Relaxed surfaces of FeCo2Pt6 (P-31m)

Miller indices refer to the conventional cell with roughly a = 4.7 Å, c = 6.6 Å. A slab's termination, or an adsorbate's site, needn't be the most stable one. Unless it was free, the lattice is the bulk crystal's, which may come from another functional.

A (0001) slab (4 Co, 2 Fe and 12 Pt atoms), relaxed in RPBE:
18
Lattice="4.784 0 0 -2.392 4.143 0 0 0 25.1688" pbc="T T F"
Pt 1.601 0 7.111
Pt -0.8 1.386 7.111
Pt 1.592 2.757 7.111
Fe 0 0 9.224
Co 2.392 1.381 9.223
Co 0 2.762 9.223
Pt 3.186 0 11.343
Pt 0.799 1.384 11.343
Pt -1.593 2.759 11.343
Pt 1.598 0 13.826
Pt -0.799 1.384 13.826
Pt 1.593 2.759 13.826
Fe 0 0 15.945
Co 2.392 1.381 15.946
Co 0 2.762 15.946
Pt 3.183 0 18.058
Pt 0.8 1.386 18.058
Pt -1.592 2.757 18.058

A (0001) slab with O added as an adsorbate (12 Co, 6 Fe, 1 O and 36 Pt atoms, net moment 0.6 μB), relaxed in RPBE with the first 27 atoms held:
55
Lattice="0 8.286 0 -7.1759 4.143 0 0 0 25.1688" pbc="T T F"
Pt -0.8 1.386 5.861
Pt -3.192 2.757 5.861
Pt -5.575 4.143 5.861
Pt -0.791 4.143 5.861
Pt -3.192 5.529 5.861
Pt -5.584 6.9 5.861
Pt -0.8 6.9 5.861
Pt -3.183 8.286 5.861
Pt -5.584 9.672 5.861
Fe 0 0 7.974
Co -2.392 1.381 7.973
Co -4.784 2.762 7.973
Co 0 2.762 7.973
Fe -2.392 4.143 7.974
Co -4.784 5.524 7.973
Co 0 5.524 7.973
Co -2.392 6.905 7.973
Fe -4.784 8.286 7.974
Pt -1.593 2.759 10.093
Pt -3.99 4.143 10.093
Pt -6.377 5.527 10.093
Pt -1.593 5.527 10.093
Pt -3.985 6.902 10.093
Pt -6.382 8.286 10.093
Pt -1.598 8.286 10.093
Pt -3.985 9.67 10.093
Pt -6.377 11.045 10.093
Pt -0.798 1.383 12.56
Pt -3.19 2.759 12.573
Pt -5.576 4.142 12.57
Pt -0.794 4.142 12.573
Pt -3.189 5.524 12.58
Pt -5.581 6.901 12.575
Pt -0.799 6.9 12.57
Pt -3.186 8.284 12.575
Pt -5.582 9.668 12.6
Fe -0.006 0.01 14.682
Co -2.376 1.378 14.684
Co -0.005 2.746 14.684
Co -4.753 2.83 14.698
Fe -2.394 4.146 14.706
Co -4.779 5.513 14.703
Co -0.074 5.531 14.698
Co -2.385 6.895 14.703
Fe -4.757 8.24 14.692
Pt -1.582 2.74 16.81
Pt -6.394 5.529 16.816
Pt -6.383 8.286 16.766
Pt -1.591 8.302 16.816
Pt -3.984 9.671 16.766
Pt -6.374 11.041 16.768
Pt -4.023 4.088 16.896
Pt -1.529 5.528 16.896
Pt -4.016 6.956 16.897
O -3.179 5.506 18.192

A (0001) slab with O added as an adsorbate (12 Co, 6 Fe, 1 O and 36 Pt atoms, net moment 0.1 μB), relaxed in RPBE with the first 27 atoms held:
55
Lattice="0 8.286 0 -7.1759 4.143 0 0 0 25.1688" pbc="T T F"
Pt -0.8 1.386 5.861
Pt -3.192 2.757 5.861
Pt -5.575 4.143 5.861
Pt -0.791 4.143 5.861
Pt -3.192 5.529 5.861
Pt -5.584 6.9 5.861
Pt -0.8 6.9 5.861
Pt -3.183 8.286 5.861
Pt -5.584 9.672 5.861
Fe 0 0 7.974
Co -2.392 1.381 7.973
Co -4.784 2.762 7.973
Co 0 2.762 7.973
Fe -2.392 4.143 7.974
Co -4.784 5.524 7.973
Co 0 5.524 7.973
Co -2.392 6.905 7.973
Fe -4.784 8.286 7.974
Pt -1.593 2.759 10.093
Pt -3.99 4.143 10.093
Pt -6.377 5.527 10.093
Pt -1.593 5.527 10.093
Pt -3.985 6.902 10.093
Pt -6.382 8.286 10.093
Pt -1.598 8.286 10.093
Pt -3.985 9.67 10.093
Pt -6.377 11.045 10.093
Pt -0.799 1.383 12.578
Pt -3.191 2.759 12.596
Pt -5.579 4.143 12.578
Pt -0.794 4.143 12.596
Pt -3.191 5.527 12.596
Pt -5.584 6.901 12.555
Pt -0.799 6.903 12.578
Pt -3.184 8.286 12.555
Pt -5.584 9.671 12.555
Fe 0 0 14.708
Fe -2.392 4.143 14.695
Co -4.848 5.541 14.701
Co -7.129 6.858 14.701
Co -2.375 6.969 14.701
Fe -4.784 8.286 14.657
Co -2.375 9.603 14.701
Co -7.129 9.714 14.701
Co -4.848 11.031 14.701
Pt -1.599 2.769 16.801
Pt -3.979 4.143 16.801
Pt -1.599 5.517 16.801
Pt -3.985 6.901 16.778
Pt -6.383 8.286 16.778
Pt -3.985 9.671 16.778
Pt -6.344 5.583 16.912
Pt -1.663 8.286 16.912
Pt -6.344 10.989 16.912
O 0 0 18.206

A (0001) slab with O added as an adsorbate (12 Co, 6 Fe, 1 O and 36 Pt atoms, net moment 0.2 μB), relaxed in RPBE with the first 27 atoms held:
55
Lattice="0 8.286 0 -7.1759 4.143 0 0 0 25.1688" pbc="T T F"
Pt -0.8 1.386 5.861
Pt -3.192 2.757 5.861
Pt -5.575 4.143 5.861
Pt -0.791 4.143 5.861
Pt -3.192 5.529 5.861
Pt -5.584 6.9 5.861
Pt -0.8 6.9 5.861
Pt -3.183 8.286 5.861
Pt -5.584 9.672 5.861
Fe 0 0 7.974
Co -2.392 1.381 7.973
Co -4.784 2.762 7.973
Co 0 2.762 7.973
Fe -2.392 4.143 7.974
Co -4.784 5.524 7.973
Co 0 5.524 7.973
Co -2.392 6.905 7.973
Fe -4.784 8.286 7.974
Pt -1.593 2.759 10.093
Pt -3.99 4.143 10.093
Pt -6.377 5.527 10.093
Pt -1.593 5.527 10.093
Pt -3.985 6.902 10.093
Pt -6.382 8.286 10.093
Pt -1.598 8.286 10.093
Pt -3.985 9.67 10.093
Pt -6.377 11.045 10.093
Pt -0.797 1.386 12.574
Pt -3.193 2.76 12.574
Pt -5.578 4.144 12.595
Pt -0.797 4.143 12.56
Pt -3.191 5.526 12.595
Pt -5.582 6.902 12.595
Pt -0.798 6.904 12.56
Pt -3.185 8.284 12.574
Pt -5.582 9.668 12.56
Co -2.392 1.381 14.683
Co -0.063 2.772 14.703
Fe -2.365 4.083 14.702
Co -4.784 5.524 14.7
Co 0 5.524 14.658
Co -2.352 6.954 14.703
Fe -4.745 8.34 14.702
Fe -0.066 8.293 14.702
Co -4.761 10.989 14.703
Pt -4 4.154 16.806
Pt -6.363 5.53 16.806
Pt -1.592 5.524 16.769
Pt -3.989 6.888 16.806
Pt -6.38 8.289 16.769
Pt -6.38 11.045 16.769
Pt -1.543 2.82 16.918
Pt -1.57 8.212 16.918
Pt -4.063 9.683 16.918
O -2.392 1.381 18.182

A (0001) slab (12 Co, 6 Fe and 36 Pt atoms), relaxed in RPBE with the first 27 atoms held:
54
Lattice="0 8.286 0 -7.1759 4.143 0 0 0 25.1688" pbc="T T F"
Pt -0.8 1.386 5.861
Pt -3.192 2.757 5.861
Pt -5.575 4.143 5.861
Pt -0.791 4.143 5.861
Pt -3.192 5.529 5.861
Pt -5.584 6.9 5.861
Pt -0.8 6.9 5.861
Pt -3.183 8.286 5.861
Pt -5.584 9.672 5.861
Fe 0 0 7.974
Co -2.392 1.381 7.973
Co -4.784 2.762 7.973
Co 0 2.762 7.973
Fe -2.392 4.143 7.974
Co -4.784 5.524 7.973
Co 0 5.524 7.973
Co -2.392 6.905 7.973
Fe -4.784 8.286 7.974
Pt -1.593 2.759 10.093
Pt -3.99 4.143 10.093
Pt -6.377 5.527 10.093
Pt -1.593 5.527 10.093
Pt -3.985 6.902 10.093
Pt -6.382 8.286 10.093
Pt -1.598 8.286 10.093
Pt -3.985 9.67 10.093
Pt -6.377 11.045 10.093
Pt -0.798 1.383 12.581
Pt -3.191 2.758 12.581
Pt -5.577 4.142 12.581
Pt -0.793 4.142 12.581
Pt -3.19 5.525 12.581
Pt -5.582 6.901 12.583
Pt -0.798 6.901 12.581
Pt -3.186 8.285 12.583
Pt -5.582 9.669 12.583
Fe -2.39 4.139 14.701
Co -4.784 5.521 14.701
Co -7.175 6.904 14.703
Co -2.39 6.903 14.701
Fe -4.784 8.286 14.702
Co -7.175 9.665 14.702
Co -2.391 9.666 14.703
Co -4.783 11.046 14.702
Fe -7.175 12.427 14.702
Pt -1.589 2.752 16.827
Pt -3.991 4.14 16.825
Pt -6.374 5.527 16.827
Pt -1.59 5.526 16.825
Pt -3.981 6.896 16.823
Pt -6.383 8.283 16.827
Pt -1.599 8.283 16.827
Pt -3.982 9.67 16.827
Pt -6.373 11.039 16.826
